Relaxed structures from a DFT study of these cases:
- bis(ethylcyclopentadienyl)ruthenium adsorbed on a full inhibitor layer of methanesulfonic acid (bound by MeSO3H → CH3SO3* + ½ H2; 5.7 per nm²) on bare Ru(0001)
- the reaction Ru(EtCp)2 → C14H17Ru* + H* (by C-H scission; Ru(EtCp)2 = bis(ethylcyclopentadienyl)ruthenium) at a full inhibitor layer of methanesulfonic acid (bound by MeSO3H → CH3SO3* + ½ H2; 5.7 per nm²) on bare Ru(0001)
- the reaction [CH3O3S]* + Ru(EtCp)2 → EtCp* + [CH3O3S]Ru(EtCp)* (Ru(EtCp)2 = bis(ethylcyclopentadienyl)ruthenium) at a full inhibitor layer of methanesulfonic acid (bound by MeSO3H → CH3SO3* + ½ H2; 5.7 per nm²) on bare Ru(0001)
- bis(ethylcyclopentadienyl)ruthenium adsorbed on a full inhibitor layer of methanesulfonic acid (bound by MeSO3H → CH3SO3* + ½ H2; 5.7 per nm²), less one molecule per cell, on bare Ru(0001)
- the reaction Ru(EtCp)2 → C14H17Ru* + H* (by C-H scission; Ru(EtCp)2 = bis(ethylcyclopentadienyl)ruthenium) at a full inhibitor layer of methanesulfonic acid (bound by MeSO3H → CH3SO3* + ½ H2; 5.7 per nm²), less one molecule per cell, on bare Ru(0001)
- the reaction [CH3O3S]* + Ru(EtCp)2 → EtCp* + [CH3O3S]Ru(EtCp)* (Ru(EtCp)2 = bis(ethylcyclopentadienyl)ruthenium) at a full inhibitor layer of methanesulfonic acid (bound by MeSO3H → CH3SO3* + ½ H2; 5.7 per nm²), less one molecule per cell, on bare Ru(0001)

They can include metastable forms and reference structures, such as a clean host or a free molecule. Learned potentials proposed many of the starting structures, and made any amorphous part.

A slab (C23H45O27Ru101S9), relaxed in r2SCAN+rVV10 with the first 50 atoms held:
205
Lattice="13.485 0 0 -6.7425 11.6784 0 0 0 30" pbc="T T F"
Ru 0 1.557 6
Ru 2.697 1.557 6
Ru 5.394 1.557 6
Ru 8.091 1.557 6
Ru 10.788 1.557 6
Ru -1.349 3.893 6
Ru 1.348 3.893 6
Ru 4.045 3.893 6
Ru 6.742 3.893 6
Ru 9.439 3.893 6
Ru -2.697 6.229 6
Ru 0 6.229 6
Ru 2.697 6.229 6
Ru 5.394 6.229 6
Ru 8.091 6.229 6
Ru -4.046 8.564 6
Ru -1.349 8.564 6
Ru 1.348 8.564 6
Ru 4.045 8.564 6
Ru 6.742 8.564 6
Ru -5.394 10.9 6
Ru -2.697 10.9 6
Ru 0 10.9 6
Ru 2.697 10.9 6
Ru 5.394 10.9 6
Ru 1.348 0.779 8.126
Ru 4.045 0.779 8.126
Ru 6.742 0.779 8.126
Ru 9.439 0.779 8.126
Ru 12.136 0.779 8.126
Ru 0 3.114 8.126
Ru 2.697 3.114 8.126
Ru 5.394 3.114 8.126
Ru 8.091 3.114 8.126
Ru 10.788 3.114 8.126
Ru -1.349 5.45 8.126
Ru 1.348 5.45 8.126
Ru 4.045 5.45 8.126
Ru 6.742 5.45 8.126
Ru 9.439 5.45 8.126
Ru -2.697 7.786 8.126
Ru 0 7.786 8.126
Ru 2.697 7.786 8.126
Ru 5.394 7.786 8.126
Ru 8.091 7.786 8.126
Ru -4.046 10.121 8.126
Ru -1.349 10.121 8.126
Ru 1.348 10.121 8.126
Ru 4.045 10.121 8.126
Ru 6.742 10.121 8.126
Ru -1.351 8.57 10.25
Ru -2.687 10.9 10.246
Ru -0.003 10.894 10.248
Ru 0.004 1.554 10.265
Ru 2.697 1.554 10.259
Ru 5.393 1.558 10.257
Ru 8.096 1.555 10.257
Ru 10.789 1.555 10.261
Ru -1.347 3.896 10.263
Ru 1.351 3.891 10.254
Ru 4.046 3.892 10.259
Ru 6.744 3.894 10.261
Ru 9.442 3.893 10.253
Ru -2.693 6.229 10.258
Ru -0.003 6.224 10.26
Ru 2.699 6.227 10.262
Ru 5.395 6.231 10.26
Ru 8.092 6.227 10.256
Ru -4.044 8.56 10.253
Ru 1.352 8.563 10.257
Ru 4.047 8.565 10.266
Ru 6.739 8.565 10.266
Ru -5.398 10.905 10.26
Ru 2.699 10.898 10.258
Ru 5.393 10.897 10.262
Ru 1.352 0.777 12.306
Ru 4.061 0.762 12.288
Ru 6.736 0.767 12.28
Ru 9.442 0.777 12.292
Ru 12.147 0.772 12.293
Ru 0.003 3.122 12.287
Ru 2.7 3.121 12.288
Ru 5.397 3.114 12.294
Ru 8.102 3.117 12.285
Ru 10.782 3.108 12.287
Ru -1.347 5.448 12.303
Ru 1.349 5.439 12.287
Ru 4.047 5.439 12.288
Ru 9.434 5.445 12.285
Ru 6.755 5.453 12.29
Ru -2.688 7.8 12.288
Ru -0.004 7.797 12.281
Ru 2.698 7.783 12.297
Ru 5.388 7.792 12.303
Ru 8.093 7.784 12.286
Ru -4.029 10.119 12.263
Ru -1.346 10.121 12.27
Ru 1.331 10.117 12.281
Ru 4.053 10.115 12.304
Ru 6.737 10.125 12.301
O 3.944 0.851 14.435
O 6.754 0.921 14.419
O 2.733 2.998 14.438
O 8.006 3.039 14.435
O 10.884 2.992 14.448
O -0.146 3.095 14.446
O 4.2 5.455 14.44
O 9.524 5.524 14.43
O 1.328 5.563 14.437
O -2.703 7.644 14.438
O 0.119 7.704 14.413
O -4.138 10.05 14.362
O 1.445 10.196 14.404
O 9.447 0.62 14.457
O 1.503 0.881 14.518
O 12.2 0.918 14.461
O 5.558 3.048 14.495
O -1.513 5.514 14.519
O 6.658 5.561 14.456
O 5.34 7.63 14.489
O 2.559 7.68 14.495
O 8.095 7.946 14.459
O 6.892 10.074 14.479
O 3.903 10.167 14.485
S 2.744 1.589 14.878
S -1.344 2.338 14.851
S 6.788 2.328 14.868
S -2.748 6.235 14.877
S 5.397 6.206 14.862
S 1.32 6.974 14.868
S -5.355 9.367 14.856
S 2.671 10.88 14.871
H -1.147 9.101 15.522
H -0.597 10.793 15.516
H -2.336 10.426 15.555
C -1.353 10.104 15.881
C 2.856 1.64 16.63
C 6.861 2.248 16.62
C -1.34 2.362 16.609
C 5.369 6.138 16.618
C -2.861 6.296 16.628
C 1.206 6.956 16.618
C -5.171 9.421 16.587
C 2.535 10.869 16.61
H 5.34 8.859 16.807
H -4.161 9.08 16.833
H 7.861 1.899 16.872
H 3.669 2.323 16.87
H -1.273 3.401 16.925
H 5.319 5.089 16.899
H 0.375 6.296 16.865
H 9.623 6.658 16.86
H 2.583 9.837 16.944
H -5.273 10.46 16.894
H 1.558 11.269 16.876
H 3.105 0.65 17.013
H 6.114 1.537 16.988
H -0.476 1.798 16.952
H 11.223 1.901 16.957
H 1.915 2.02 17.023
H 6.713 3.252 17.012
H -2.728 5.287 17.013
H 2.135 6.548 17.013
H 6.265 6.615 17.011
H 4.482 6.669 16.955
H -2.131 7.004 17.023
H 0.998 7.966 16.986
H 3.361 11.434 17.035
H 7.546 8.824 17.073
H 6.237 11.258 17.545
S -1.311 10.101 17.649
C 5.106 9.347 17.742
O 0.033 9.655 18.021
O -1.599 11.486 18.046
O -2.363 9.159 18.066
C 5.558 10.646 18.12
C 4.191 8.902 18.745
H 3.652 7.966 18.762
H -4.421 8.976 19.123
H 1.404 0.146 19.226
H 7.616 6.698 19.316
C 4.925 11.021 19.35
H -3.698 11.193 19.448
H 11.136 1.388 19.541
Ru 6.134 9.223 19.675
C 4.075 9.93 19.729
C 8.286 8.769 19.844
C 2.227 0.044 19.941
H 12.817 1.04 19.894
C 11.799 0.666 20.038
C 7.534 7.562 19.96
H 2.595 1.041 20.192
H 3.45 9.888 20.607
C 7.903 9.643 20.909
C 6.683 7.675 21.102
C -4.997 10.991 21.19
C 11.461 0.633 21.523
H 5.994 6.927 21.462
H 10.415 0.367 21.684
C 6.914 8.959 21.685
H -5.737 11.594 21.726
H -4.151 10.866 21.877
H 11.63 1.607 21.982
H 5.335 11.573 22.038
H 6.423 9.349 22.565

A slab (C9H27O27Ru100S9), relaxed in r2SCAN+rVV10 with the first 50 atoms held:
172
Lattice="13.485 0 0 -6.7425 11.6784 0 0 0 25" pbc="T T F"
Ru 0 1.557 6
Ru 2.697 1.557 6
Ru 5.394 1.557 6
Ru 8.091 1.557 6
Ru 10.788 1.557 6
Ru -1.349 3.893 6
Ru 1.348 3.893 6
Ru 4.045 3.893 6
Ru 6.742 3.893 6
Ru 9.439 3.893 6
Ru -2.697 6.229 6
Ru 0 6.229 6
Ru 2.697 6.229 6
Ru 5.394 6.229 6
Ru 8.091 6.229 6
Ru -4.046 8.564 6
Ru -1.349 8.564 6
Ru 1.348 8.564 6
Ru 4.045 8.564 6
Ru 6.742 8.564 6
Ru -5.394 10.9 6
Ru -2.697 10.9 6
Ru 0 10.9 6
Ru 2.697 10.9 6
Ru 5.394 10.9 6
Ru 1.348 0.779 8.126
Ru 4.045 0.779 8.126
Ru 6.742 0.779 8.126
Ru 9.439 0.779 8.126
Ru 12.136 0.779 8.126
Ru 0 3.114 8.126
Ru 2.697 3.114 8.126
Ru 5.394 3.114 8.126
Ru 8.091 3.114 8.126
Ru 10.788 3.114 8.126
Ru -1.349 5.45 8.126
Ru 1.348 5.45 8.126
Ru 4.045 5.45 8.126
Ru 6.742 5.45 8.126
Ru 9.439 5.45 8.126
Ru -2.697 7.786 8.126
Ru 0 7.786 8.126
Ru 2.697 7.786 8.126
Ru 5.394 7.786 8.126
Ru 8.091 7.786 8.126
Ru -4.046 10.121 8.126
Ru -1.349 10.121 8.126
Ru 1.348 10.121 8.126
Ru 4.045 10.121 8.126
Ru 6.742 10.121 8.126
Ru 0.004 1.555 10.263
Ru 2.699 1.553 10.259
Ru 5.394 1.557 10.259
Ru 8.097 1.555 10.261
Ru 10.786 1.554 10.263
Ru -1.348 3.895 10.263
Ru 1.35 3.891 10.253
Ru 4.046 3.892 10.258
Ru 6.745 3.893 10.262
Ru 9.441 3.893 10.253
Ru -2.694 6.23 10.259
Ru -0.003 6.225 10.26
Ru 2.698 6.226 10.262
Ru 5.395 6.228 10.258
Ru 8.092 6.228 10.258
Ru -4.044 8.562 10.259
Ru -1.352 8.57 10.252
Ru 1.351 8.564 10.259
Ru 4.046 8.563 10.258
Ru 6.741 8.564 10.262
Ru -5.394 10.904 10.261
Ru -2.689 10.899 10.252
Ru -0.003 10.893 10.252
Ru 2.695 10.9 10.259
Ru 5.394 10.899 10.253
Ru 1.352 0.779 12.304
Ru 4.061 0.764 12.291
Ru 6.738 0.767 12.279
Ru 9.443 0.775 12.303
Ru 12.147 0.772 12.286
Ru 0.003 3.122 12.287
Ru 2.7 3.122 12.285
Ru 5.399 3.114 12.295
Ru 8.104 3.117 12.288
Ru 10.782 3.109 12.287
Ru -1.348 5.448 12.303
Ru 1.349 5.437 12.287
Ru 4.047 5.438 12.291
Ru 9.433 5.445 12.284
Ru 6.754 5.453 12.29
Ru -2.69 7.801 12.291
Ru -0.003 7.795 12.28
Ru 2.699 7.781 12.294
Ru 5.387 7.79 12.291
Ru 8.091 7.785 12.294
Ru -4.032 10.119 12.279
Ru -1.346 10.12 12.277
Ru 1.333 10.116 12.292
Ru 4.055 10.114 12.284
Ru 6.735 10.126 12.288
O 3.938 0.864 14.437
O 6.767 0.925 14.403
O 12.202 0.916 14.448
O 2.727 3.009 14.426
O 8.013 3.04 14.442
O 10.884 2.99 14.449
O -0.147 3.094 14.448
O 9.52 5.521 14.426
O 1.332 5.555 14.442
O -2.713 7.642 14.437
O 0.123 7.692 14.403
O -4.179 10.061 14.403
O 3.948 10.148 14.426
O 6.85 10.083 14.443
O 1.485 10.172 14.437
O 9.472 0.593 14.51
O 1.498 0.892 14.51
O 5.564 3.048 14.494
O -1.517 5.515 14.51
O 4.201 5.465 14.457
O 6.656 5.571 14.457
O 5.337 7.644 14.457
O 2.563 7.672 14.494
O 8.068 7.958 14.494
S -1.344 2.333 14.847
S 2.738 1.603 14.876
S 6.794 2.326 14.868
S -2.753 6.233 14.875
S 5.398 6.227 14.855
S 1.323 6.968 14.868
S -5.407 9.384 14.868
S 2.725 10.842 14.875
H -1.085 9.124 15.378
H -2.336 10.392 15.379
H -0.612 10.841 15.377
C -1.344 10.119 15.718
C 2.837 1.668 16.624
C 6.853 2.216 16.617
C -1.344 2.333 16.608
C 5.398 6.227 16.615
C -2.859 6.286 16.624
C 1.198 6.972 16.617
C -5.34 9.49 16.617
C 2.733 10.723 16.624
H -0.555 1.661 16.941
H 7.837 1.823 16.867
H 11.166 1.985 16.942
H 3.629 2.377 16.861
H -1.157 3.351 16.942
H 5.232 5.205 16.95
H 0.364 6.317 16.867
H 6.365 6.594 16.95
H 9.614 6.612 16.86
H 4.595 6.881 16.949
H 2.948 9.683 16.86
H -5.489 10.539 16.868
H 3.122 0.69 17.015
H 6.079 1.521 16.962
H 1.883 2.028 17.005
H 6.734 3.217 17.028
H -2.689 5.281 17.005
H 2.123 6.573 17.028
H -2.157 7.026 17.015
H 0.984 7.99 16.962
H 7.337 8.888 17.028
H -4.351 9.166 16.961
H 1.744 10.969 17.015
H 3.524 11.367 17.003
S -1.342 10.119 17.486
O -2.32 9.096 17.881
O 0.032 9.783 17.88
O -1.739 11.477 17.881

A slab (C23H45O27Ru101S9), relaxed in r2SCAN+rVV10 with the first 50 atoms held:
205
Lattice="13.485 0 0 -6.7425 11.6784 0 0 0 30" pbc="T T F"
Ru 0 1.557 6
Ru 2.697 1.557 6
Ru 5.394 1.557 6
Ru 8.091 1.557 6
Ru 10.788 1.557 6
Ru -1.349 3.893 6
Ru 1.348 3.893 6
Ru 4.045 3.893 6
Ru 6.742 3.893 6
Ru 9.439 3.893 6
Ru -2.697 6.229 6
Ru 0 6.229 6
Ru 2.697 6.229 6
Ru 5.394 6.229 6
Ru 8.091 6.229 6
Ru -4.046 8.564 6
Ru -1.349 8.564 6
Ru 1.348 8.564 6
Ru 4.045 8.564 6
Ru 6.742 8.564 6
Ru -5.394 10.9 6
Ru -2.697 10.9 6
Ru 0 10.9 6
Ru 2.697 10.9 6
Ru 5.394 10.9 6
Ru 1.348 0.779 8.126
Ru 4.045 0.779 8.126
Ru 6.742 0.779 8.126
Ru 9.439 0.779 8.126
Ru 12.136 0.779 8.126
Ru 0 3.114 8.126
Ru 2.697 3.114 8.126
Ru 5.394 3.114 8.126
Ru 8.091 3.114 8.126
Ru 10.788 3.114 8.126
Ru -1.349 5.45 8.126
Ru 1.348 5.45 8.126
Ru 4.045 5.45 8.126
Ru 6.742 5.45 8.126
Ru 9.439 5.45 8.126
Ru -2.697 7.786 8.126
Ru 0 7.786 8.126
Ru 2.697 7.786 8.126
Ru 5.394 7.786 8.126
Ru 8.091 7.786 8.126
Ru -4.046 10.121 8.126
Ru -1.349 10.121 8.126
Ru 1.348 10.121 8.126
Ru 4.045 10.121 8.126
Ru 6.742 10.121 8.126
Ru 1.351 3.885 10.241
Ru 2.7 6.224 10.245
Ru 5.395 6.226 10.247
Ru 1.348 8.566 10.25
Ru 4.049 8.564 10.242
Ru 6.745 8.564 10.248
Ru 5.394 10.902 10.245
Ru 5.391 1.548 10.257
Ru 0.002 1.552 10.252
Ru 2.706 1.552 10.26
Ru 8.1 1.562 10.259
Ru 10.78 1.557 10.27
Ru -1.354 3.893 10.255
Ru 4.046 3.894 10.252
Ru 6.754 3.901 10.256
Ru 9.44 3.899 10.255
Ru -2.702 6.227 10.261
Ru -0.007 6.223 10.25
Ru 8.092 6.219 10.27
Ru -4.047 8.564 10.257
Ru -1.352 8.577 10.264
Ru -5.392 10.903 10.257
Ru -2.683 10.898 10.278
Ru -0.01 10.894 10.272
Ru 2.696 10.901 10.254
Ru 5.391 7.793 12.25
Ru 1.359 0.783 12.286
Ru 4.059 0.777 12.315
Ru 6.757 0.799 12.296
Ru 9.436 0.768 12.315
Ru 12.146 0.774 12.285
Ru 7.969 3.049 12.335
Ru -0.005 3.117 12.27
Ru 2.704 3.123 12.278
Ru 5.42 3.111 12.278
Ru 10.804 3.086 12.33
Ru -1.351 5.445 12.287
Ru 1.352 5.43 12.258
Ru 4.057 5.45 12.282
Ru 6.716 5.472 12.315
Ru -2.699 7.788 12.276
Ru 0.007 7.777 12.274
Ru 2.712 7.773 12.273
Ru 8.074 7.783 12.289
Ru -4.045 10.117 12.289
Ru 1.352 10.113 12.276
Ru 4.064 10.108 12.276
Ru 6.731 10.125 12.278
Ru 9.418 5.484 12.352
Ru -1.335 10.12 12.368
H 9.291 3.825 13.151
C 6.936 2.439 14.153
H 6.796 1.324 14.314
H 5.877 2.834 14.287
O 1.504 0.904 14.435
O 12.241 0.906 14.434
O 2.727 3.044 14.409
O -0.094 3.083 14.4
O 4.13 5.405 14.372
O -1.48 5.528 14.441
O 1.366 5.496 14.368
O 6.555 5.586 14.433
O 0.166 7.627 14.401
O 2.597 7.626 14.423
O -2.652 7.692 14.391
O 7.996 7.953 14.449
O -4.207 10.032 14.426
O -1.36 9.99 14.446
O 1.535 10.1 14.359
O 6.822 10.095 14.41
O 3.982 10.157 14.398
O 9.43 0.556 14.503
O 3.946 0.937 14.507
O 10.956 2.978 14.486
O 9.564 5.617 14.598
H 5.21 8.124 14.673
S 1.372 6.902 14.825
S 2.701 1.644 14.88
S -1.267 2.314 14.875
S -2.654 6.305 14.889
S 8.031 9.374 14.865
S 2.732 10.803 14.871
H 8.79 2.71 15.248
S 5.299 5.786 15.206
C 7.739 2.956 15.392
H 7.662 4.039 15.382
C 5.208 7.5 15.572
S -0.913 10.324 15.836
O -0.244 11.602 15.882
H 4.298 7.688 16.133
H 6.075 7.71 16.187
H -3.09 11.112 16.269
O 5.284 5.11 16.469
O -0.217 9.233 16.496
C 2.577 1.745 16.635
C -1.179 2.333 16.611
C -2.446 6.492 16.617
C 1.412 6.79 16.573
C 7.985 9.406 16.607
C 2.72 10.619 16.596
C 7.318 2.406 16.73
H -1.587 7.155 16.746
H 2.092 2.696 16.848
H 2.349 6.297 16.83
H 2.896 9.563 16.79
C -2.399 10.458 16.778
H -0.379 1.666 16.938
H 5.175 2.944 16.917
H -0.995 3.364 16.91
H 0.567 6.173 16.875
H 6.953 9.296 16.948
H -2.815 9.46 16.87
H -5.174 10.384 16.95
H 1.739 10.935 16.945
H 1.963 0.925 17.008
H 11.374 1.956 17.025
H -3.341 6.952 17.027
H 1.318 7.791 16.984
H -4.86 8.613 16.987
H 3.53 11.201 17.035
H 3.579 1.719 17.056
H -2.291 5.515 17.065
C 6.02 2.418 17.325
H 9.226 1.503 17.476
C 8.171 1.68 17.619
H 8.551 5.759 17.625
H -2.109 10.846 17.754
H 10.689 4.025 18.247
O 5.436 9.854 18.155
O 0.233 0.077 18.275
C 6.061 1.674 18.543
C 8.247 5.363 18.582
O 11.333 0.396 18.717
C 7.402 1.213 18.727
Ru 7.402 3.382 18.711
H 6.102 5.993 18.683
S 5.726 11.153 18.767
C 6.934 5.475 19.133
H 5.234 1.502 19.216
C 10.484 4.177 19.31
C 9.047 4.555 19.465
H -2.191 6.197 19.463
H 7.774 0.625 19.553
H -0.999 4.916 19.746
H 10.652 3.2 19.773
C -2.04 5.208 19.904
C 6.91 4.746 20.358
C 6.007 10.825 20.492
C 8.207 4.188 20.567
H 6.848 10.139 20.583
H 5.106 10.377 20.905
H 12.97 0.088 20.991
H 6.06 4.636 21.013
H -2.2 5.307 20.979
H 8.512 3.576 21.402

A slab (C23H45O27Ru101S9), relaxed in r2SCAN+rVV10 with the first 50 atoms held:
205
Lattice="13.485 0 0 -6.7425 11.6784 0 0 0 30" pbc="T T F"
Ru 0 1.557 6
Ru 2.697 1.557 6
Ru 5.394 1.557 6
Ru 8.091 1.557 6
Ru 10.788 1.557 6
Ru -1.349 3.893 6
Ru 1.348 3.893 6
Ru 4.045 3.893 6
Ru 6.742 3.893 6
Ru 9.439 3.893 6
Ru -2.697 6.229 6
Ru 0 6.229 6
Ru 2.697 6.229 6
Ru 5.394 6.229 6
Ru 8.091 6.229 6
Ru -4.046 8.564 6
Ru -1.349 8.564 6
Ru 1.348 8.564 6
Ru 4.045 8.564 6
Ru 6.742 8.564 6
Ru -5.394 10.9 6
Ru -2.697 10.9 6
Ru 0 10.9 6
Ru 2.697 10.9 6
Ru 5.394 10.9 6
Ru 1.348 0.779 8.126
Ru 4.045 0.779 8.126
Ru 6.742 0.779 8.126
Ru 9.439 0.779 8.126
Ru 12.136 0.779 8.126
Ru 0 3.114 8.126
Ru 2.697 3.114 8.126
Ru 5.394 3.114 8.126
Ru 8.091 3.114 8.126
Ru 10.788 3.114 8.126
Ru -1.349 5.45 8.126
Ru 1.348 5.45 8.126
Ru 4.045 5.45 8.126
Ru 6.742 5.45 8.126
Ru 9.439 5.45 8.126
Ru -2.697 7.786 8.126
Ru 0 7.786 8.126
Ru 2.697 7.786 8.126
Ru 5.394 7.786 8.126
Ru 8.091 7.786 8.126
Ru -4.046 10.121 8.126
Ru -1.349 10.121 8.126
Ru 1.348 10.121 8.126
Ru 4.045 10.121 8.126
Ru 6.742 10.121 8.126
Ru 1.351 3.886 10.24
Ru -0.007 6.224 10.25
Ru 2.7 6.225 10.245
Ru 5.394 6.227 10.248
Ru 4.049 8.564 10.242
Ru 6.745 8.564 10.248
Ru 5.394 10.903 10.247
Ru 5.391 1.548 10.256
Ru 0.002 1.551 10.254
Ru 2.706 1.552 10.26
Ru 8.099 1.562 10.258
Ru 10.781 1.556 10.27
Ru -1.353 3.894 10.254
Ru 4.046 3.895 10.251
Ru 6.753 3.901 10.255
Ru 9.441 3.898 10.252
Ru -2.702 6.229 10.261
Ru 8.09 6.22 10.268
Ru -4.046 8.564 10.259
Ru -1.354 8.577 10.267
Ru 1.347 8.567 10.25
Ru -5.392 10.903 10.258
Ru -2.683 10.897 10.279
Ru -0.011 10.893 10.272
Ru 2.695 10.9 10.254
Ru 5.391 7.794 12.249
Ru 1.36 0.784 12.29
Ru 4.06 0.777 12.314
Ru 6.757 0.8 12.295
Ru 9.437 0.768 12.313
Ru 12.148 0.774 12.289
Ru 7.967 3.048 12.327
Ru -0.003 3.118 12.27
Ru 2.705 3.124 12.277
Ru 5.421 3.111 12.278
Ru 10.809 3.084 12.33
Ru -1.351 5.446 12.286
Ru 1.351 5.431 12.258
Ru 4.055 5.452 12.28
Ru 6.713 5.472 12.315
Ru 9.416 5.484 12.344
Ru -2.699 7.789 12.285
Ru 0.006 7.778 12.275
Ru 2.711 7.775 12.274
Ru 8.072 7.782 12.289
Ru -4.045 10.116 12.291
Ru 1.352 10.114 12.276
Ru 4.064 10.107 12.277
Ru 6.73 10.125 12.28
Ru -1.334 10.121 12.371
H 9.309 3.822 13.126
C 6.926 2.429 14.14
H 6.795 1.316 14.318
H 5.871 2.821 14.294
O 1.513 0.906 14.444
O 12.248 0.911 14.447
O 2.738 3.045 14.409
O -0.087 3.088 14.397
O 4.117 5.421 14.369
O -1.489 5.522 14.438
O 1.364 5.501 14.368
O 6.542 5.595 14.436
O 0.161 7.63 14.401
O 2.593 7.633 14.426
O -2.659 7.683 14.422
O -4.211 10.026 14.426
O 1.529 10.112 14.362
O 6.817 10.09 14.414
O 3.977 10.157 14.402
O 9.436 0.563 14.497
O 3.956 0.935 14.501
O 10.963 2.982 14.486
O 7.988 7.948 14.451
O -1.349 10.006 14.454
O 9.549 5.605 14.559
S 1.368 6.907 14.825
H 5.205 8.12 14.766
S 2.714 1.645 14.881
S -1.258 2.322 14.88
S -2.672 6.284 14.885
S 8.027 9.369 14.868
S 2.73 10.81 14.872
H 8.818 2.75 15.159
S 5.285 5.767 15.217
C 7.769 2.973 15.339
H 7.667 4.054 15.32
C 5.199 7.468 15.644
S -0.911 10.331 15.849
O -0.258 11.617 15.916
H 4.289 7.639 16.212
H 6.065 7.654 16.271
H -3.1 11.09 16.275
O 5.266 5.043 16.454
O -0.205 9.242 16.501
C 2.615 1.749 16.638
C -1.162 2.364 16.616
C -2.519 6.381 16.626
C 1.404 6.793 16.573
C 7.987 9.403 16.609
C 2.715 10.638 16.597
C 7.43 2.438 16.704
H 2.339 6.297 16.832
H -1.671 7.037 16.83
H 2.863 9.579 16.797
C -2.405 10.438 16.782
H -0.357 1.704 16.946
H 2.152 2.71 16.856
H -0.98 3.4 16.899
H 0.557 6.178 16.87
H -2.811 9.434 16.855
H -5.197 10.39 16.947
H 1.744 10.982 16.946
H 1.992 0.941 17.021
H 3.623 1.705 17.042
H 11.397 1.989 17.045
H 5.277 2.888 17.007
H -2.367 5.371 17
H -3.436 6.794 17.037
H 1.312 7.794 16.986
H -4.839 8.626 16.989
H 6.958 9.271 16.952
H 3.54 11.204 17.031
H 9.416 1.642 17.357
C 6.172 2.422 17.379
H 8.011 6.067 17.392
C 8.37 1.792 17.568
H -2.13 10.814 17.766
O 0.238 0.081 18.249
O 5.452 9.846 18.17
C 7.969 5.628 18.381
C 6.326 1.74 18.626
Ru 7.571 3.516 18.629
O 11.34 0.391 18.695
C 7.697 1.35 18.747
H 10.086 4.977 18.804
S 5.739 11.157 18.757
H 5.795 5.794 18.875
C 9.054 5.03 19.108
C 6.783 5.47 19.161
H 5.55 1.57 19.359
H 8.148 0.822 19.574
H 10.346 2.357 20.169
C 8.542 4.493 20.332
C 7.138 4.772 20.356
H -2.19 3.812 20.486
C 6.032 10.863 20.486
H 6.879 10.187 20.584
C 10.583 3.108 20.925
H 5.137 10.415 20.914
H 12.988 0.138 20.965
H 6.46 4.487 21.147
C 9.33 3.824 21.416
H 11.091 2.61 21.753
H 8.675 3.116 21.932
H 9.609 4.579 22.162
